Relaxed structures: Fm-3m Cu(111) on P63/mmc PtSn(10-11)

15 cells of Cu(111) on 3 of PtSn(10-11), with [4-3-1] along [1-10-1]; the film is strained by −0.4% and −1.9% in the plane and +0.8% along its normal. The learned potential PET-MAD placed the film on the substrate, for up to three pairs of terminations. DFT then relaxed up to 6 Å on each side of the interface, with the rest of the substrate held and the rest of the film rigid, and the same atoms of each slab alone.

The interface (Cu90Pt24Sn24), relaxed in r2SCAN+rVV10:
138
Lattice="-6.1921 -6.5315 0 6.1921 -6.5315 0 0 0 35.84" pbc="T T F"
Sn -4.124 -5.199 6.734
Sn 0.004 -5.199 6.734
Sn 4.132 -5.199 6.734
Pt 0.005 -9.956 7.05
Pt -2.059 -3.424 7.05
Pt 2.069 -3.424 7.05
Sn -2.06 -8.313 7.175
Sn 2.068 -8.313 7.175
Sn 0.004 -1.781 7.175
Pt -0.002 -12.432 8.37
Pt -2.066 -5.901 8.37
Pt 2.062 -5.901 8.37
Sn 0.002 -9.95 9.689
Sn -2.062 -3.418 9.689
Sn 2.066 -3.419 9.689
Pt -2.063 -8.135 9.954
Pt 2.065 -8.135 9.954
Pt 0.001 -1.603 9.954
Sn -4.126 -6.339 10.159
Sn 0.002 -6.339 10.159
Sn 4.13 -6.339 10.159
Pt -2.064 -10.445 11.421
Pt 2.064 -10.445 11.421
Pt 0 -3.913 11.421
Sn -2.068 -8.025 12.687
Sn 2.067 -8.025 12.686
Sn 0 -1.486 12.687
Pt 0 -6.219 12.832
Pt -4.124 -6.22 12.866
Pt 4.123 -6.218 12.866
Sn 0 -10.927 13.148
Sn -2.07 -4.4 13.18
Sn 2.068 -4.401 13.184
Pt -4.138 -8.511 14.406
Pt -0.001 -8.487 14.402
Pt 4.136 -8.509 14.405
Sn -0.002 -5.925 15.46
Sn -4.092 -6.025 15.555
Sn 4.083 -6.023 15.554
Pt -0.002 -10.808 15.863
Pt -2.085 -4.235 15.969
Pt 2.08 -4.233 15.981
Sn -2.038 -9.16 16.222
Sn 2.037 -9.161 16.218
Sn -0.004 -2.619 16.291
Pt -1.969 -6.723 16.971
Pt 1.962 -6.728 16.971
Pt -0.006 -0.148 16.99
Cu -0.033 -10.455 18.608
Cu -1.277 -3.892 18.63
Cu 1.212 -3.888 18.631
Cu -2.525 -10.39 18.664
Cu 2.458 -10.39 18.673
Cu -3.737 -8.154 18.67
Cu 3.668 -8.16 18.682
Cu 1.2 -8.273 18.842
Cu -0.028 -6.073 18.78
Cu -1.267 -8.275 18.85
Cu -0.035 -1.758 18.91
Cu -4.945 -6 19.007
Cu 4.881 -6.005 18.992
Cu -2.551 -5.941 19.133
Cu 2.483 -5.936 19.141
Cu -1.264 -9.709 20.825
Cu 1.195 -9.708 20.824
Cu -2.502 -3.159 20.777
Cu 2.436 -3.159 20.773
Cu -4.972 -7.526 20.922
Cu -2.516 -7.532 20.94
Cu -0.033 -7.508 20.889
Cu 2.447 -7.532 20.942
Cu 4.904 -7.524 20.92
Cu -0.034 -3.18 20.851
Cu -0.035 -11.853 20.971
Cu -3.767 -5.286 21.027
Cu -1.238 -5.308 20.966
Cu 1.169 -5.306 20.97
Cu 3.704 -5.287 21.026
Cu -0.034 -8.936 22.941
Cu -1.262 -11.093 23.011
Cu 1.195 -11.093 23.01
Cu -2.514 -8.952 22.95
Cu 2.445 -8.952 22.951
Cu -3.749 -6.763 23.005
Cu -1.272 -6.761 22.984
Cu 1.204 -6.761 22.986
Cu 3.681 -6.763 23.005
Cu -2.502 -4.563 22.997
Cu -0.035 -4.566 23.007
Cu 2.435 -4.564 22.997
Cu -1.275 -2.412 22.95
Cu 1.208 -2.413 22.951
Cu -0.034 -0.232 22.982
Cu -2.511 -10.347 25.054
Cu -0.034 -10.347 25.054
Cu 2.443 -10.347 25.054
Cu -3.749 -8.17 25.054
Cu -1.272 -8.17 25.054
Cu 1.204 -8.17 25.054
Cu 3.681 -8.17 25.054
Cu -4.988 -5.993 25.054
Cu -2.511 -5.993 25.054
Cu -0.034 -5.993 25.054
Cu 2.443 -5.993 25.054
Cu 4.92 -5.993 25.054
Cu -1.272 -3.816 25.054
Cu 1.205 -3.816 25.054
Cu -0.034 -1.639 25.054
Cu -0.039 -11.782 27.1
Cu -1.277 -9.605 27.1
Cu 1.2 -9.605 27.1
Cu -4.992 -7.428 27.1
Cu -2.516 -7.428 27.1
Cu -0.039 -7.428 27.1
Cu 2.438 -7.428 27.1
Cu 4.915 -7.428 27.1
Cu -3.754 -5.251 27.1
Cu -1.277 -5.251 27.1
Cu 1.2 -5.251 27.1
Cu 3.676 -5.251 27.1
Cu -2.516 -3.074 27.1
Cu -0.039 -3.074 27.1
Cu 2.438 -3.074 27.1
Cu -1.277 -11.047 29.145
Cu 1.2 -11.047 29.145
Cu -2.515 -8.87 29.145
Cu -0.038 -8.87 29.145
Cu 2.439 -8.87 29.145
Cu -3.753 -6.693 29.145
Cu -1.276 -6.693 29.145
Cu 1.2 -6.693 29.145
Cu 3.677 -6.693 29.145
Cu -2.515 -4.515 29.145
Cu -0.038 -4.515 29.145
Cu 2.439 -4.515 29.145
Cu -1.276 -2.338 29.145
Cu 1.2 -2.338 29.145
Cu -0.038 -0.161 29.145

The strained slab of Fm-3m Cu(111) alone (Cu90), relaxed in r2SCAN+rVV10:
90
Lattice="-6.1921 -6.5315 0 6.1921 -6.5315 0 0 0 24" pbc="T T F"
Cu -0.036 -10.433 6.845
Cu 2.441 -10.433 6.845
Cu -3.751 -8.256 6.845
Cu -1.274 -8.257 6.845
Cu 1.203 -8.256 6.845
Cu 3.68 -8.256 6.845
Cu -4.99 -6.079 6.845
Cu -2.513 -6.079 6.845
Cu -0.036 -6.079 6.845
Cu 2.441 -6.079 6.845
Cu 4.918 -6.079 6.845
Cu -1.274 -3.902 6.845
Cu 1.202 -3.902 6.845
Cu 3.679 -3.902 6.845
Cu -0.036 -1.725 6.845
Cu -0.036 -11.863 8.901
Cu -1.274 -9.686 8.902
Cu 1.203 -9.685 8.901
Cu -4.99 -7.508 8.902
Cu -2.513 -7.508 8.902
Cu -0.036 -7.508 8.901
Cu 2.441 -7.508 8.902
Cu 4.918 -7.508 8.901
Cu -3.751 -5.331 8.901
Cu -1.274 -5.331 8.901
Cu 1.202 -5.331 8.901
Cu 3.68 -5.331 8.901
Cu -2.513 -3.154 8.901
Cu -0.035 -3.154 8.901
Cu 2.441 -3.154 8.901
Cu -1.275 -11.113 10.959
Cu 1.202 -11.113 10.959
Cu -2.514 -8.936 10.959
Cu -0.037 -8.936 10.959
Cu 2.44 -8.936 10.959
Cu -3.752 -6.758 10.959
Cu -1.275 -6.759 10.959
Cu 1.201 -6.759 10.959
Cu 3.679 -6.759 10.959
Cu -2.514 -4.581 10.959
Cu -0.037 -4.581 10.959
Cu 2.44 -4.582 10.959
Cu -1.275 -2.404 10.959
Cu 1.202 -2.405 10.959
Cu -0.037 -0.227 10.959
Cu -2.514 -10.368 13.024
Cu -0.037 -10.368 13.024
Cu 2.44 -10.368 13.024
Cu -3.752 -8.191 13.024
Cu -1.275 -8.191 13.024
Cu 1.201 -8.191 13.024
Cu 3.678 -8.191 13.024
Cu -4.991 -6.013 13.024
Cu -2.514 -6.013 13.024
Cu -0.037 -6.013 13.024
Cu 2.44 -6.013 13.024
Cu 4.917 -6.013 13.024
Cu -1.276 -3.836 13.024
Cu 1.201 -3.836 13.024
Cu -0.037 -1.659 13.024
Cu -0.042 -11.803 15.07
Cu -1.28 -9.626 15.07
Cu 1.196 -9.626 15.07
Cu -4.996 -7.448 15.07
Cu -2.519 -7.448 15.07
Cu -0.042 -7.448 15.07
Cu 2.435 -7.448 15.07
Cu 4.912 -7.448 15.07
Cu -3.757 -5.271 15.07
Cu -1.28 -5.271 15.07
Cu 1.197 -5.271 15.07
Cu 3.673 -5.271 15.07
Cu -2.519 -3.094 15.07
Cu -0.042 -3.094 15.07
Cu 2.435 -3.094 15.07
Cu -1.28 -11.067 17.115
Cu 1.197 -11.067 17.115
Cu -2.518 -8.89 17.115
Cu -0.041 -8.89 17.115
Cu 2.436 -8.89 17.115
Cu -3.756 -6.713 17.115
Cu -1.28 -6.713 17.115
Cu 1.197 -6.713 17.115
Cu 3.674 -6.713 17.115
Cu -2.518 -4.536 17.115
Cu -0.041 -4.536 17.115
Cu 2.436 -4.536 17.115
Cu -1.28 -2.359 17.115
Cu 1.197 -2.359 17.115
Cu -0.041 -0.181 17.115

The interface (Cu90Pt24Sn24), relaxed in r2SCAN+rVV10:
138
Lattice="-6.1921 -6.5315 0 6.1921 -6.5315 0 0 0 35.84" pbc="T T F"
Pt -4.126 -7.63 6.58
Pt 0.002 -7.631 6.58
Pt 4.13 -7.63 6.58
Sn -4.123 -5.219 7.434
Sn 0.005 -5.219 7.434
Sn 4.133 -5.219 7.434
Pt 0.005 -10.052 7.83
Pt -2.059 -3.521 7.83
Pt 2.069 -3.521 7.83
Sn -2.059 -8.274 8.032
Sn 2.069 -8.274 8.032
Sn 0.005 -1.742 8.032
Pt 0 -12.357 9.283
Pt -2.064 -5.825 9.283
Pt 2.064 -5.825 9.283
Sn 0.003 -9.921 10.521
Sn -2.061 -3.39 10.521
Sn 2.067 -3.39 10.521
Pt -2.062 -8.132 10.768
Pt 2.066 -8.132 10.768
Pt 0.002 -1.6 10.768
Sn -4.126 -6.342 10.992
Sn 0.002 -6.342 10.992
Sn 4.13 -6.342 10.992
Pt -2.06 -10.442 12.244
Pt 2.067 -10.437 12.248
Pt 0.001 -3.911 12.244
Sn -2.057 -7.986 13.467
Sn 2.066 -7.979 13.47
Sn -0.003 -1.455 13.467
Pt -4.126 -6.194 13.713
Pt -0.002 -6.188 13.728
Pt 4.136 -6.189 13.727
Sn 0.005 -10.942 14.01
Sn -2.065 -4.414 14.01
Sn 2.067 -4.425 14
Pt -4.126 -8.5 15.161
Pt 0.011 -8.475 15.181
Pt 4.12 -8.48 15.178
Sn -4.134 -6.081 16.476
Sn -0.036 -6.098 16.541
Sn 4.172 -6.1 16.535
Pt -0.011 -10.851 16.725
Pt 2.068 -4.404 16.714
Pt -2.054 -4.328 16.725
Sn 2.068 -9.052 16.813
Sn -2.083 -9.005 16.79
Sn 0.019 -2.473 16.785
Cu -0.375 -12.118 18.942
Cu -0.373 -7.74 18.879
Cu 4.58 -7.739 18.881
Cu -1.608 -5.584 18.944
Cu 0.888 -5.547 18.944
Cu 3.317 -5.545 18.95
Cu -2.853 -7.722 18.98
Cu 2.104 -7.712 19.025
Cu -4.083 -5.543 18.986
Cu 0.871 -1.19 18.961
Cu -1.592 -9.941 19.089
Cu 0.866 -9.909 19.054
Cu -2.857 -3.373 19.054
Cu -0.395 -3.409 19.092
Cu 2.103 -3.349 19.051
Cu -4.094 -6.987 21.033
Cu -1.611 -6.987 21.039
Cu 0.847 -6.981 21.029
Cu 3.35 -6.982 21.032
Cu 2.099 -4.82 21.046
Cu -0.384 -0.457 21.032
Cu 0.856 -11.353 21.055
Cu -2.857 -9.161 21.088
Cu 2.098 -9.164 21.088
Cu -0.373 -9.148 21.081
Cu -2.848 -4.82 21.057
Cu -0.376 -4.829 21.075
Cu 4.577 -4.83 21.074
Cu -1.622 -2.617 21.081
Cu 0.864 -2.626 21.084
Cu -0.381 -10.595 23.133
Cu 2.096 -10.598 23.133
Cu -4.095 -8.407 23.131
Cu -1.618 -8.411 23.13
Cu 0.857 -8.407 23.129
Cu 3.335 -8.408 23.131
Cu -5.338 -6.241 23.119
Cu -2.855 -6.241 23.12
Cu -0.383 -6.243 23.134
Cu 2.096 -6.239 23.109
Cu 4.575 -6.244 23.134
Cu -1.619 -4.064 23.134
Cu 0.859 -4.064 23.134
Cu 3.334 -4.066 23.135
Cu -0.38 -1.879 23.128
Cu -0.38 -12.012 25.203
Cu -1.619 -9.834 25.203
Cu 0.858 -9.834 25.203
Cu -2.857 -7.657 25.203
Cu -0.38 -7.657 25.203
Cu 2.097 -7.657 25.203
Cu 4.574 -7.657 25.203
Cu -4.095 -5.48 25.203
Cu -1.619 -5.48 25.203
Cu 0.858 -5.48 25.203
Cu 3.335 -5.48 25.203
Cu -2.857 -3.303 25.203
Cu -0.38 -3.303 25.203
Cu 2.097 -3.303 25.203
Cu 0.858 -1.126 25.203
Cu -1.623 -11.269 27.25
Cu 0.853 -11.269 27.25
Cu -2.862 -9.092 27.25
Cu -0.385 -9.092 27.25
Cu 2.092 -9.092 27.25
Cu -4.1 -6.915 27.25
Cu -1.623 -6.915 27.25
Cu 0.854 -6.915 27.25
Cu 3.33 -6.915 27.25
Cu 5.807 -6.915 27.25
Cu -2.862 -4.738 27.25
Cu -0.385 -4.738 27.25
Cu 2.092 -4.738 27.25
Cu -1.623 -2.561 27.25
Cu 0.853 -2.561 27.25
Cu -0.384 -10.534 29.294
Cu 2.093 -10.534 29.294
Cu -4.099 -8.357 29.294
Cu -1.623 -8.357 29.294
Cu 0.854 -8.357 29.294
Cu 3.331 -8.357 29.294
Cu -5.338 -6.18 29.294
Cu -2.861 -6.18 29.294
Cu -0.384 -6.18 29.294
Cu 2.093 -6.18 29.294
Cu 4.569 -6.18 29.294
Cu -1.623 -4.003 29.294
Cu 0.854 -4.003 29.294
Cu 3.331 -4.003 29.294
Cu -0.384 -1.825 29.294
